Relaxed structures: amorphous SiO2/HfO2 with an oxide layer of 75% Na and 25% Nb

Each slab has the added oxide between SiO2 below and HfO2 above. Learned potentials melted, quenched and relaxed it. DFT then relaxed only its middle, for up to 12 steps.

A slab (Hf24Na6Nb2O104Si24), relaxed in r2SCAN:
160
Lattice="10.5 0 0 0 10.5 0 0 0 29" pbc="T T F"
O 0.125 0.099 5.479
O 0.422 7.996 5.537
O 2.744 9.601 5.686
O 8.546 9.056 5.783
O 8.246 1.367 5.904
Si 1.164 9.407 5.945
O 8.871 6.288 6.046
O 7.656 3.997 6.088
Si 9.131 0.048 6.186
Si 9.46 7.758 6.267
O 4.395 0.877 6.636
O 6.388 6.367 6.623
O 4.925 8.612 6.701
Si 7.702 5.45 6.822
Si 7.792 2.586 6.893
Si 3.871 9.848 6.871
O 3.899 6.18 7.343
O 3.931 3.467 7.447
Si 5.206 7.167 7.384
O 6.352 2.299 7.547
O 1.158 9.436 7.556
Si 4.771 2.083 7.679
O 9.299 10.493 7.815
O 9.624 7.905 7.902
O 8.867 2.793 8.104
Si 3.706 4.853 8.279
O 7.91 5.144 8.428
Si 10.282 9.322 8.363
O 3.472 9.816 8.459
O 5.641 7.363 8.949
O 2.251 5.004 8.978
O 4.45 1.598 9.192
Si 8.786 3.986 9.215
O 4.808 4.978 9.53
Si 3.446 0.365 9.679
O 10.285 4.431 9.681
O 1.888 0.772 9.976
O 10.18 9.413 9.968
Si 5.021 6.51 10.194
Si 1.34 4.56 10.264
O 8.068 3.292 10.471
O 1.837 3.116 10.892
O 3.656 6.993 10.851
Na 5.775 2.901 10.954
O 4.164 10.389 11.037
Si 1.377 1.62 11.315
O 6.228 6.523 11.256
O 0.971 7.746 11.339
O 1.629 5.54 11.46
Si 10.388 8.866 11.482
O 10.232 1.854 11.586
Si 8.931 2.841 11.815
Si 2.375 7.07 11.958
O 8.784 6.969 12.158
O 9.477 4.248 12.396
O 2.244 0.845 12.493
Si 7.128 7.021 12.481
O 2.813 8.673 12.52
Si 3.433 10.115 12.497
O 7.609 2.379 12.623
O 9.899 9.632 12.705
Si 8.942 5.59 13.15
O 6.573 8.348 13.207
O 7.298 5.68 13.426
O 2.616 6.359 13.428
O 4.647 10.253 13.617
Na 1.401 4.466 13.941
O 7.174 0.369 13.996
Si 7.229 1.979 14.189
Si 6.118 9.651 14.166
O 9.805 5.581 14.478
O 3.092 2.991 14.561
O 5.844 2.584 14.745
Si 3.168 6.558 14.97
O 8.453 2.522 15.064
O 4.381 5.366 15.142
O 3.835 7.946 15.181
Na 5.949 6.97 15.378
Nb 4.343 3.547 15.637
O 6.253 9.232 15.699
Na 9.646 0.774 15.776
O 2.013 5.935 15.927
Na 9.475 7.307 15.94
Hf 9.108 4.251 16.086
O 7.538 5.446 16.108
Na 3.982 9.929 16.055
O 0.447 2.823 16.351
O 3.306 3.242 17.266
O 10.066 5.414 17.337
O 5.707 3.93 17.529
O 8.055 0.511 17.607
O 5.513 0.654 17.618
O 0.313 7.877 17.621
O 0.291 0.464 17.658
O 2.745 0.548 17.658
O 5.645 7.376 17.666
O 8.09 7.683 17.683
Nb 1.411 2.258 17.832
O 8.353 3.647 17.883
Hf 1.491 6.128 17.905
O 2.827 7.779 17.883
Hf 6.725 9.295 17.862
Hf 6.898 5.784 18.003
Hf 6.798 2.203 18.162
Hf 1.513 9.397 18.276
O 1.304 4.107 18.488
Hf 9.352 0.539 19.234
Hf 4.153 0.603 19.223
Hf 4.144 3.969 19.172
Hf 4.292 7.441 19.226
Hf 9.427 7.652 19.238
O 0.009 2.288 19.282
Hf 9.851 4.308 19.287
O 5.29 9.291 19.294
O 5.391 5.623 19.437
O 2.922 5.774 19.499
O 2.794 2.259 19.649
O 5.327 2.333 19.55
O 8.18 5.808 19.606
O 7.997 9.334 19.64
O 0.243 6.123 19.652
O 0.067 9.365 19.666
O 7.945 2.031 19.767
O 2.823 9.452 19.773
O 3.961 0.557 21.345
O 3.962 4.064 21.35
O 3.961 7.557 21.347
O 9.214 0.558 21.356
O 9.213 4.061 21.358
O 9.214 7.555 21.357
O 1.435 0.557 21.543
O 6.686 0.558 21.546
O 1.432 4.061 21.537
O 6.687 4.059 21.547
O 1.431 7.554 21.543
O 6.685 7.559 21.549
Hf 2.551 2.31 21.825
Hf 7.804 2.308 21.837
Hf 2.552 5.808 21.829
Hf 7.804 5.81 21.84
Hf 2.549 9.306 21.826
Hf 7.802 9.309 21.839
Hf 5.212 0.557 22.931
Hf 10.469 0.556 22.938
Hf 5.215 4.059 22.934
Hf 10.47 4.057 22.938
Hf 5.211 7.558 22.935
Hf 10.467 7.555 22.941
O 3.919 2.309 23.299
O 9.173 2.308 23.311
O 3.917 5.817 23.308
O 9.171 5.814 23.317
O 3.918 9.309 23.3
O 9.175 9.31 23.31
O 1.116 2.31 23.354
O 6.36 2.308 23.358
O 1.116 5.803 23.361
O 6.359 5.807 23.362
O 1.117 9.305 23.36
O 6.36 9.309 23.363

A slab (Hf24Na6Nb2O104Si24), relaxed in r2SCAN:
160
Lattice="10.5 0 0 0 10.5 0 0 0 29" pbc="T T F"
O 7.008 1.477 5.495
O 7.602 4.289 5.528
O 7.91 9.407 5.58
O 3.692 1.853 5.695
O 3.615 4.779 5.796
O 8.846 6.849 5.753
O 2.352 7.379 5.871
O 5.194 10.15 5.899
O 0.074 8.82 6.104
Si 6.789 10.482 6.139
O 2.514 9.981 6.197
Si 7.038 2.917 6.265
Si 9.007 8.393 6.306
Si 3.836 0.393 6.449
Si 3.943 3.288 6.45
Si 7.943 5.652 6.4
Si 2.973 6.073 6.618
Si 1.629 8.667 6.592
O 6.534 6.389 6.713
O 5.534 3.272 6.806
O 8.116 2.613 7.431
O 1.665 5.462 7.369
O 4.109 6.675 7.624
O 2.869 3.189 7.679
O 8.678 5.124 7.764
O 6.96 10.434 7.76
O 8.649 8.45 7.905
O 0.127 3.354 7.983
Si 5.672 6.67 8.044
O 3.984 0.674 8.055
Si 1.584 4.051 8.148
O 1.655 8.47 8.218
Si 9.042 3.619 8.279
O 6.181 8.06 8.74
Si 7.398 9.168 8.681
O 5.913 5.393 9.012
Na 5.87 2.902 9.451
O 4.177 9.214 9.529
Si 3.97 0.327 9.634
O 2.051 4.314 9.685
O 8.471 3.471 9.78
Si 1.24 8.172 9.856
O 0.911 6.589 10.046
O 7.665 9.673 10.152
O 5.473 0.756 10.387
O 2.807 0.936 10.441
Si 5.413 5.56 10.601
O 4.206 6.677 10.574
O 10.485 8.996 10.563
Si 1.32 5.216 10.806
Si 3.988 8.26 10.804
O 2.391 8.415 11.001
O 0.017 4.313 11.063
O 5.226 4.148 11.227
Si 9.124 3.597 11.272
O 6.579 6.484 11.252
Na 1.071 1.407 11.54
Nb 6.478 10.181 11.593
O 8.97 7.192 11.683
O 9.185 2.147 11.881
O 5.071 8.919 11.907
Si 9.649 8.645 11.955
O 8.28 4.629 12.22
O 2.065 5.319 12.235
Si 7.797 6.233 12.217
O 8.512 9.755 12.402
O 6.674 0.909 12.947
Na 5.535 3.09 13.124
O 0.128 8.407 13.232
O 0.278 0.834 13.53
Hf 8.752 1.128 13.625
Si 1.687 5.147 13.834
O 7.496 6.297 13.771
O 0.223 4.506 13.992
O 1.697 6.683 14.459
O 8.199 2.869 14.622
O 2.884 4.302 14.566
Hf 8.817 4.988 14.604
Si 0.367 7.657 14.669
O 2.711 0.368 14.896
O 9.015 10.336 15.111
Nb 0.985 0.376 15.221
O 9.698 6.7 15.166
O 5.184 3.213 15.513
Na 4.685 0.854 15.728
O 0.783 8.833 15.748
Si 3.964 4.278 15.811
O 4.561 5.789 15.906
O 6.592 8.374 15.944
O 0.503 1.996 16.022
Na 3.052 7.66 15.974
O 7.411 5.026 16.074
Hf 7.067 2.929 16.471
O 6.87 0.956 16.564
Hf 6.233 6.586 16.637
Hf 7.928 9.722 16.626
O 3.292 3.887 17.234
O 9.047 3.336 17.388
O 9.005 8.063 17.487
O 1.402 0.193 17.615
O 9.371 0.176 17.827
O 4.544 7.809 17.765
O 4.31 10.497 17.779
Hf 10.419 1.854 17.948
O 1.555 7.266 17.978
Hf 0.339 8.958 18.13
O 6.635 3.278 18.406
Si 5.132 9.227 18.366
O 6.849 6.24 18.492
O 6.733 9.255 18.587
O 1.649 2.314 19.053
Hf 2.804 0.46 19.162
Hf 3.143 3.691 19.198
Hf 8.286 4.017 19.179
Hf 3 7.466 19.246
Hf 8.226 7.487 19.254
Na 7.255 0.907 19.39
O 1.836 9.22 19.567
O 4.163 2.111 19.709
O 9.35 2.382 19.713
O 3.735 5.62 19.67
O 9.258 5.763 19.677
O 9.636 8.897 19.786
O 4.32 9.165 19.798
O 2.921 0.44 21.387
O 8.171 0.423 21.387
O 2.921 3.934 21.38
O 8.171 3.924 21.381
O 2.921 7.442 21.384
O 8.171 7.426 21.385
O 0.2 0.433 21.582
O 5.45 0.431 21.58
O 0.2 3.931 21.582
O 5.45 3.931 21.576
O 0.198 7.436 21.584
O 5.45 7.434 21.578
Hf 4.335 2.182 21.866
Hf 9.586 2.18 21.868
Hf 4.338 5.683 21.862
Hf 9.588 5.68 21.867
Hf 4.333 9.183 21.869
Hf 9.584 9.183 21.871
Hf 1.671 0.436 22.974
Hf 6.92 0.426 22.971
Hf 1.675 3.933 22.969
Hf 6.923 3.926 22.966
Hf 1.673 7.436 22.971
Hf 6.921 7.427 22.969
O 2.968 2.189 23.342
O 8.215 2.175 23.339
O 2.971 5.686 23.335
O 8.22 5.67 23.339
O 2.966 9.187 23.344
O 8.215 9.171 23.345
O 0.525 2.185 23.398
O 5.774 2.179 23.393
O 0.53 5.685 23.393
O 5.777 5.68 23.39
O 0.523 9.188 23.4
O 5.773 9.179 23.397

A slab (Hf24Na6Nb2O104Si24), relaxed in r2SCAN:
160
Lattice="10.5 0 0 0 10.5 0 0 0 29" pbc="T T F"
O 0.666 5.363 5.34
O 9.705 2.914 5.422
O 2.442 7.147 5.71
O 10.183 0.298 5.849
O 4.953 0.424 5.781
O 7.594 1.298 5.86
O 0.193 8.203 5.946
O 2.316 9.972 5.947
Si 9.18 1.547 6.199
Si 10.303 4.247 6.156
O 4.221 5.457 6.188
Si 0.956 6.766 6.163
O 5.508 2.968 6.316
O 4.506 8.368 6.408
Si 0.749 9.684 6.412
Si 6.073 1.426 6.463
O 6.653 5.391 6.453
Si 3.874 9.891 6.483
O 9.153 5.271 6.614
Si 3.725 6.947 6.646
Si 5.353 4.503 6.833
O 0.578 3.699 7.477
Si 7.882 5.614 7.459
O 9.308 1.839 7.797
O 0.909 6.389 7.763
O 6.154 0.969 8.028
O 0.769 9.697 8.045
O 3.804 10.355 8.047
O 7.91 7.113 8.109
O 3.369 6.848 8.242
O 5.13 4.514 8.454
Si 10.492 2.656 8.572
O 7.689 4.542 8.68
Na 8.226 10.341 8.72
Si 2.011 6.292 8.948
Si 4.909 0.551 8.997
O 1.204 1.643 8.95
Si 0.985 0.072 9.414
Si 6.308 4.664 9.565
O 2.139 4.881 9.734
O 4.34 1.864 9.752
Si 7.704 7.1 9.758
O 9.847 3.356 9.853
O 1.594 7.421 10.035
O 7.463 8.637 10.096
O 10.029 0.058 10.179
O 6.428 6.168 10.153
O 5.459 10.144 10.157
O 2.119 9.989 10.366
O 9.013 6.606 10.564
O 6.144 3.542 10.694
O 4.095 8.124 10.86
Si 2.598 8.45 10.879
O 7.656 0.421 11.111
Si 4.837 2.638 11.102
Si 6.634 9.627 11.088
Si 2.32 4.488 11.315
Si 10.006 3.365 11.472
O 3.661 3.642 11.537
Si 9.221 0.41 11.573
O 1.071 3.574 11.784
O 9.577 1.923 12.033
O 9.09 4.523 12.135
Si 9.077 6.167 12.14
O 5.226 1.69 12.346
O 2.378 5.757 12.287
O 1.92 8.385 12.425
O 6.431 9.069 12.559
O 9.44 9.842 12.726
O 10.441 6.648 12.834
O 7.785 6.744 12.905
Si 1.534 6.924 13.023
Si 6.641 7.762 13.574
Na 2.674 10.202 13.846
O 5.292 7.078 13.957
Nb 6.117 1.411 14.098
O 0.669 0.64 14.332
O 7.96 1.016 14.295
O 1.879 6.894 14.596
Nb 9.627 10.411 14.651
Na 5.267 5.108 14.928
O 7.365 8.415 14.907
O 6.107 2.967 14.955
O 5.144 0.292 15.118
O 9.958 8.666 15.459
Na 4.644 8.494 15.567
Na 8.393 2.777 15.825
O 2.505 9.305 16.046
Hf 1.143 7.808 16.147
O 6.96 5.891 16.272
Hf 8.293 7.351 16.338
O 9.465 0.684 16.455
O 10.028 6.29 16.463
Na 6.364 10.464 17.291
O 4.628 4.919 17.57
O 8.464 3.861 17.846
O 1.748 6.767 17.786
O 8.207 8.828 17.813
O 4.573 9.231 17.91
Hf 2.757 10.125 17.893
O 1.266 4.126 18.042
O 0.878 9.248 18.042
Hf 6.567 5.127 18.137
Hf 9.45 0.006 18.307
Hf 10.008 5.231 18.251
O 8.252 6.34 18.343
O 2.413 1.461 18.43
Hf 2.985 5.23 18.54
O 7.76 1.044 18.7
O 6.084 6.756 19.254
O 10.192 1.513 19.384
Hf 1.327 2.71 19.544
Hf 8.318 2.719 19.58
Hf 1.262 7.895 19.592
Hf 8.107 7.872 19.649
Hf 4.761 8.186 19.62
O 10.218 6.652 19.685
O 3.161 6.801 19.779
O 6.737 3.968 19.872
O 2.87 9.351 19.905
O 10.01 3.97 20.024
O 9.774 9.188 20.023
O 2.874 3.985 20.068
O 6.533 9.145 20.096
O 1.229 2.798 21.715
O 4.732 2.795 21.71
O 8.231 2.799 21.709
O 1.238 8.048 21.696
O 4.732 8.047 21.707
O 8.231 8.049 21.7
O 1.235 0.078 21.893
O 4.736 0.074 21.906
O 8.233 0.076 21.9
O 1.237 5.323 21.899
O 4.735 5.323 21.9
O 8.235 5.326 21.898
Hf 2.985 4.207 22.193
Hf 6.485 4.209 22.189
Hf 9.984 4.211 22.194
Hf 2.984 9.46 22.185
Hf 6.485 9.461 22.191
Hf 9.985 9.464 22.179
Hf 1.234 1.543 23.294
Hf 4.735 1.546 23.295
Hf 8.235 1.548 23.293
Hf 1.238 6.8 23.283
Hf 4.736 6.794 23.29
Hf 8.236 6.799 23.285
O 9.986 8.094 23.65
O 2.981 0.397 23.714
O 6.487 0.398 23.721
O 9.987 0.399 23.711
O 2.984 2.84 23.669
O 6.482 2.84 23.664
O 9.978 2.844 23.671
O 2.987 5.649 23.715
O 6.486 5.648 23.713
O 9.986 5.654 23.713
O 2.979 8.092 23.66
O 6.488 8.089 23.663

A slab (Hf24Na6Nb2O104Si24), relaxed in r2SCAN:
160
Lattice="10.5 0 0 0 10.5 0 0 0 29" pbc="T T F"
O 9.567 7.525 5.39
O 6.724 8.22 5.369
O 1.742 6.793 5.846
O 4.538 7.1 5.89
Si 8.147 7.855 6.158
Si 5.357 8.448 6.307
Si 0.199 6.823 6.368
O 7.968 3.675 6.538
O 10.166 5.298 6.618
Si 3.17 6.574 6.618
O 4.016 9.436 6.649
O 6.979 1.038 6.831
O 5.403 3.307 6.819
O 3.407 5.007 6.87
O 8.493 9.266 6.94
O 7.877 6.436 7.003
Si 6.842 2.643 7.167
Si 8.683 5.002 7.224
O 6.141 8.973 7.664
Si 7.304 10.127 7.652
Si 4.506 4.257 7.785
O 0.11 7.643 7.77
O 3.148 7.397 8.023
Si 3.329 9.028 8.097
O 1.824 9.548 8.347
O 5.345 5.358 8.699
O 6.963 2.756 8.776
O 3.683 3.305 8.796
O 8.854 4.557 8.797
Si 0.592 8.653 8.934
O 7.638 0.006 9.178
O 9.391 1.949 9.424
O 4.172 9.455 9.413
O 10.077 9.801 9.417
Si 8.326 3.218 9.57
Si 9.008 0.419 9.901
O 1.212 7.716 10.041
Si 5.382 5.86 10.287
Si 3.91 3.178 10.467
Na 1.909 0.663 10.638
O 6.914 6.241 10.72
O 9.658 6.377 10.673
O 4.541 7.211 10.714
O 1.528 5.222 10.92
Si 4.182 8.792 10.898
O 4.707 1.851 11.016
O 4.676 4.54 10.989
O 2.412 2.916 11.114
O 7.989 3.47 11.104
Si 0.716 6.587 11.063
O 8.898 0.236 11.483
Si 8.3 6.566 11.547
O 2.694 9.095 11.56
O 5.23 9.778 11.617
O 10.368 3.532 12.016
Si 1.428 3.961 11.96
O 8.449 8.115 12.033
Si 5.028 0.788 12.252
Si 8.808 3.807 12.521
O 1.121 7.182 12.51
Si 9.079 9.53 12.577
O 8.448 5.455 12.715
Si 1.666 8.674 12.822
O 0.236 9.518 12.801
O 6.335 1.117 13.134
O 3.715 0.732 13.245
O 1.975 4.187 13.428
O 8.317 3.117 13.813
O 8.2 9.89 13.856
O 2.635 8.969 14.077
Na 6.574 4.647 14.318
O 5.387 9.628 14.343
Si 6.775 0.049 14.382
Si 3.815 10.095 14.484
O 5.011 6.835 14.748
O 1.22 6.577 15.051
Nb 1.724 4.889 15.278
O 7.029 0.764 15.775
Na 8.967 2.369 15.844
O 3.513 0.071 15.947
O 3.423 4.627 16.032
Na 9.227 7.034 16.012
O 0.223 4.196 16.071
Na 2.815 7.625 16.096
O 7.134 8.566 16.137
Na 4.98 1.915 16.175
O 7.115 5.603 16.212
Nb 5.917 7.124 16.239
O 4.698 8.274 17.384
Hf 7.365 10.008 17.675
O 9.048 0.737 17.767
O 5.463 3.401 17.772
O 8.817 3.463 17.842
O 1.868 5.943 17.815
O 1.816 8.696 17.805
O 9.135 8.728 17.776
O 5.354 5.963 17.924
O 5.427 0.459 17.959
O 1.841 0.696 17.974
O 1.924 3.452 17.972
O 9.009 5.974 17.986
Hf 3.552 9.958 18.103
Hf 0.137 4.578 18.219
Hf 3.642 4.575 18.161
Hf 7.178 4.691 18.189
Hf 0.205 9.899 18.355
O 6.981 8.436 19.061
Hf 5.467 1.983 19.393
Hf 8.852 2.05 19.401
Hf 1.928 2.074 19.442
Hf 1.868 7.275 19.378
Hf 5.261 7.373 19.415
Hf 8.867 7.372 19.377
O 3.743 3.156 19.631
O 7.257 0.639 19.746
O 0.107 3.161 19.657
O 7.128 3.201 19.678
O 3.609 8.519 19.651
O 3.646 0.667 19.826
O 3.614 5.921 19.808
O 7.148 5.972 19.829
O 0.158 8.446 19.758
O 0.109 0.669 19.906
O 0.212 5.91 19.856
O 1.899 1.814 21.521
O 5.41 1.815 21.518
O 8.904 1.821 21.519
O 1.907 7.063 21.514
O 5.402 7.066 21.516
O 8.902 7.068 21.513
O 1.904 4.534 21.71
O 5.403 4.536 21.706
O 8.903 4.541 21.714
O 1.902 9.786 21.711
O 5.403 9.788 21.715
O 8.902 9.791 21.71
Hf 0.152 0.406 22.003
Hf 3.652 0.4 22.002
Hf 7.153 0.406 22.003
Hf 0.155 5.653 21.996
Hf 3.654 5.652 21.997
Hf 7.152 5.655 21.996
Hf 1.902 3.067 23.104
Hf 5.404 3.069 23.101
Hf 8.903 3.068 23.105
Hf 1.902 8.314 23.099
Hf 5.402 8.315 23.102
Hf 8.902 8.318 23.098
O 0.15 1.773 23.479
O 3.655 1.771 23.471
O 7.157 1.774 23.479
O 0.154 4.216 23.528
O 3.654 4.213 23.527
O 7.151 4.217 23.525
O 0.155 7.022 23.468
O 3.653 7.019 23.472
O 7.152 7.023 23.471
O 0.151 9.463 23.527
O 3.65 9.462 23.53
O 7.153 9.464 23.528

A slab (Hf24Na6Nb2O104Si24), relaxed in r2SCAN:
160
Lattice="10.5 0 0 0 10.5 0 0 0 28" pbc="T T F"
O 8.241 4.316 5.114
O 5.349 4.508 5.246
O 0.232 5.026 5.233
O 10.277 2.437 5.635
O 2.716 5.594 5.647
O 0.695 7.567 5.704
Si 9.689 3.949 5.819
Si 6.854 4.629 5.928
O 0.072 10.287 5.882
O 8.18 1.117 6.076
Si 1.188 6.043 6.051
O 2.595 9.152 6.062
Si 3.985 4.705 6.172
O 5.634 1.477 6.295
Si 9.772 1.103 6.434
O 3.477 3.138 6.41
O 6.851 6.189 6.438
Si 0.996 9.025 6.37
O 5.046 8.304 6.875
Si 7.044 1.832 6.99
Si 4.295 1.884 7.108
O 6.988 3.467 7.08
Si 3.743 9.258 7.212
O 3.729 0.395 7.425
O 9.613 4.097 7.447
O 4.532 5.652 7.422
Si 5.669 6.847 7.378
O 0.929 5.877 7.662
O 0.747 9.041 7.981
O 9.845 1.242 8.085
O 7.288 1.22 8.486
O 4.702 2.615 8.492
Si 10.188 5.199 8.485
O 3.22 8.6 8.605
O 8.946 6.193 8.769
O 6.398 7.083 8.803
Si 1.665 8.494 9.239
Si 8.727 1.454 9.295
Si 7.737 6.727 9.69
O 0.382 4.719 9.861
Si 4.845 2.367 10.048
O 1.482 7.062 9.953
O 8.442 2.868 10.129
O 9.309 0.441 10.429
O 1.156 9.483 10.409
O 5.515 0.969 10.518
O 5.861 3.554 10.465
O 7.917 8.099 10.539
O 3.339 2.319 10.63
O 7.523 5.417 10.63
Na 5.01 5.802 10.606
Si 1.476 5.604 10.744
Si 7.393 3.835 10.943
O 2.991 5.091 10.899
Si 0.129 10.411 11.243
O 1.136 1.113 11.633
Si 2.644 1.614 11.906
Si 7.018 8.319 11.933
O 5.826 7.313 11.98
Si 5.356 0.635 12.104
O 3.708 0.368 12.348
O 1.067 5.548 12.31
O 6.343 9.849 12.274
O 7.425 3.715 12.585
O 10.112 9.735 12.618
O 4.898 4.598 12.811
O 5.61 2.018 12.89
O 2.405 2.758 12.998
Nb 2.997 5.128 13.077
O 8.183 7.984 13.055
Na 4.322 8.515 13.109
Si 5.95 3.529 13.418
O 3.106 6.819 13.533
Si 9.22 9.017 13.809
Na 6.574 6.428 14.177
Na 0.509 6.264 14.36
Na 8.947 2.743 14.549
O 8.139 10.045 14.476
Na 1.742 9.947 14.646
O 2.87 4.408 14.805
O 10.226 8.325 14.839
O 5.776 8.45 14.82
Nb 1.743 2.658 14.924
O 5.821 0.657 14.984
O 0.353 1.342 14.978
O 6.13 3.876 14.984
O 0.261 4.108 15.066
Si 6.643 9.782 15.095
O 3.06 1.436 15.434
O 6.503 6.376 16.631
Hf 4.91 1.024 16.739
O 1.206 6.376 16.708
O 6.689 9.589 16.726
Hf 5.203 4.725 16.841
O 9.223 6.298 16.798
O 3.988 6.366 16.774
O 4.011 9.697 16.834
O 1.254 9.781 16.77
O 1.375 2.843 16.895
O 9.238 2.753 16.862
O 4.301 2.923 16.996
Hf 0.056 4.616 17.046
O 9.288 9.875 16.956
Hf 0.06 1.016 17.118
Hf 5.286 8.004 17.101
Hf 0.001 8.079 17.074
O 6.68 1.286 17.92
O 6.728 4.385 18.117
Hf 2.585 6.338 18.304
Hf 7.853 6.282 18.252
Hf 2.595 9.792 18.342
Hf 7.954 2.778 18.379
Hf 2.753 2.858 18.401
Hf 7.894 9.817 18.351
O 1.463 1.064 18.586
O 1.493 4.598 18.552
O 6.692 8.023 18.592
O 1.431 8.063 18.583
O 3.972 1.033 18.737
O 9.207 8.056 18.738
O 9.187 1.053 18.836
O 9.213 4.583 18.78
O 4.027 4.66 18.752
O 3.983 8.042 18.78
O 2.834 2.822 20.455
O 8.084 2.815 20.456
O 2.833 6.317 20.455
O 8.083 6.319 20.455
O 2.832 9.815 20.454
O 8.082 9.818 20.456
O 0.113 2.816 20.651
O 5.362 2.817 20.653
O 0.111 6.312 20.652
O 5.362 6.318 20.65
O 0.109 9.815 20.652
O 5.363 9.818 20.652
Hf 4.25 1.066 20.936
Hf 9.498 1.067 20.938
Hf 4.248 4.567 20.938
Hf 9.498 4.564 20.938
Hf 4.248 8.068 20.937
Hf 9.497 8.064 20.937
Hf 1.586 2.816 22.041
Hf 6.836 2.816 22.042
Hf 1.585 6.314 22.041
Hf 6.834 6.317 22.04
Hf 1.584 9.815 22.039
Hf 6.836 9.817 22.043
O 2.882 1.068 22.407
O 8.133 1.07 22.413
O 2.882 4.569 22.413
O 8.13 4.567 22.41
O 2.883 8.066 22.412
O 8.133 8.067 22.413
O 0.441 1.066 22.464
O 5.69 1.066 22.467
O 0.439 4.564 22.468
O 5.689 4.568 22.465
O 0.441 8.065 22.462
O 5.691 8.069 22.464

A slab (Hf24Na6Nb2O104Si24), relaxed in r2SCAN:
160
Lattice="10.5 0 0 0 10.5 0 0 0 29" pbc="T T F"
O 6.974 1.133 5.452
O 4.211 0.313 5.633
O 9.504 0.503 5.643
O 8.792 3.213 5.642
O 1.548 0.157 5.677
Si 8.408 1.641 6.041
O 10.424 8.464 6.17
Si 5.689 0.572 6.303
Si 2.854 0.858 6.349
O 9.564 5.928 6.29
Si 0.152 10.073 6.336
O 3.076 2.492 6.424
Si 8.686 4.574 6.587
O 7.142 5.053 6.569
O 6.045 9.573 6.797
Si 9.586 7.378 7.067
O 4.683 4.481 7.186
O 8.088 7.968 7.167
O 5.433 1.809 7.34
Si 4.251 2.934 7.485
Si 5.97 5.375 7.633
O 8.391 1.663 7.676
O 5.741 6.997 7.712
Si 6.633 8.383 7.71
O 2.651 0.529 7.959
O 0.504 2.255 8.014
O 0.215 10.229 7.972
O 9.149 4.119 8.081
Si 9.465 2.589 8.478
Si 1.196 0.878 8.593
O 10.138 7.206 8.601
O 3.826 2.789 9.025
O 6.43 4.784 9.069
O 6.766 9.087 9.152
O 2.209 6.7 9.491
Na 1.888 4.507 9.831
Si 0.729 7.149 9.786
O 9.549 2.288 10.049
O 1.233 0.678 10.184
O 0.557 8.576 10.544
Si 4.287 2.625 10.591
O 5.875 2.848 10.629
Si 6.623 4.267 10.561
O 0.027 5.945 10.684
Si 6.697 9.195 10.784
O 8.12 4.043 10.999
Na 3.642 7.439 11.112
O 3.891 1.242 11.232
Si 1.04 9.937 11.246
O 7.806 10.268 11.24
O 5.15 9.459 11.296
O 3.588 3.878 11.433
O 7.145 7.779 11.427
Si 9.19 2.958 11.488
O 6.156 5.442 11.567
O 2.543 9.615 11.814
Si 4.001 10.375 12.135
O 10.323 3.906 12.163
Si 10.187 5.548 12.203
O 10.349 10.306 12.292
Si 7.156 6.471 12.354
Si 8.749 0.197 12.525
O 8.729 1.826 12.492
O 8.725 6.13 12.643
Si 3.973 4.137 13.04
O 0.848 6.128 13.18
O 5.32 3.293 13.262
O 4.081 5.739 13.492
O 4.194 0.015 13.671
O 6.489 6.715 13.792
O 8.135 10.117 13.872
O 2.76 3.653 13.989
O 7.739 3.79 14.398
Na 8.497 7.893 14.629
Si 6.236 3.307 14.665
Nb 1.671 5.198 14.675
Si 5.255 6.102 14.703
O 0.257 4.242 15.14
Na 3.638 1.728 15.178
O 5.993 1.885 15.358
O 5.513 4.644 15.373
Na 3.889 9.391 15.604
O 4.85 7.222 15.725
Hf 7.541 0.284 15.829
O 2.08 6.41 15.902
O 8.771 1.762 15.983
Hf 8.881 4.215 16.015
O 8.516 6.126 16.05
O 8.322 9.067 16.543
O 5.867 9.249 17.242
O 3.121 0.778 17.385
O 2.929 3.481 17.454
O 7.549 3.724 17.47
O 10.302 3.392 17.622
O 0.072 6.051 17.626
O 3.283 8.587 17.611
O 7.062 0.943 17.71
Na 5.131 2.125 17.739
Hf 8.926 7.358 17.703
O 0.155 8.503 17.701
O 10.462 0.808 17.752
Nb 5.119 7.601 17.776
Hf 1.629 1.955 18.032
Hf 8.786 1.944 18.123
O 6.579 6.442 18.104
Hf 1.766 7.192 18.06
O 3.777 6.186 18.176
Hf 3.315 4.49 19.121
Hf 3.394 10.028 19.115
Hf 7.08 4.708 19.174
Hf 10.434 4.729 19.198
Hf 10.422 9.868 19.2
Hf 6.814 10.018 19.164
O 8.745 5.867 19.292
O 8.573 8.53 19.447
O 5.108 0.506 19.468
O 1.702 0.572 19.54
O 5.22 3.776 19.473
O 1.682 5.764 19.501
O 8.672 0.522 19.568
O 5.194 8.39 19.587
O 1.615 3.231 19.659
O 8.66 3.32 19.696
O 1.707 8.514 19.669
O 3.409 4.431 21.3
O 6.921 4.428 21.303
O 10.417 4.43 21.303
O 3.413 9.678 21.295
O 6.921 9.678 21.297
O 10.416 9.679 21.296
O 3.412 1.901 21.495
O 6.917 1.901 21.492
O 10.414 1.902 21.497
O 6.913 7.149 21.491
O 10.413 7.149 21.496
O 3.415 7.15 21.495
Hf 1.663 3.017 21.787
Hf 5.164 3.015 21.779
Hf 8.666 3.019 21.784
Hf 1.663 8.264 21.777
Hf 5.165 8.265 21.78
Hf 8.664 8.267 21.778
Hf 3.413 0.426 22.882
Hf 6.916 0.43 22.882
Hf 10.414 0.427 22.883
Hf 3.413 5.679 22.887
Hf 6.914 5.681 22.886
Hf 10.413 5.679 22.889
O 1.663 1.572 23.313
O 5.165 1.574 23.305
O 8.664 1.576 23.311
O 1.666 4.383 23.263
O 5.161 4.384 23.251
O 8.669 4.384 23.261
O 1.662 6.826 23.31
O 5.165 6.827 23.313
O 8.66 6.828 23.31
O 1.666 9.63 23.252
O 5.165 9.633 23.25
O 8.667 9.633 23.253
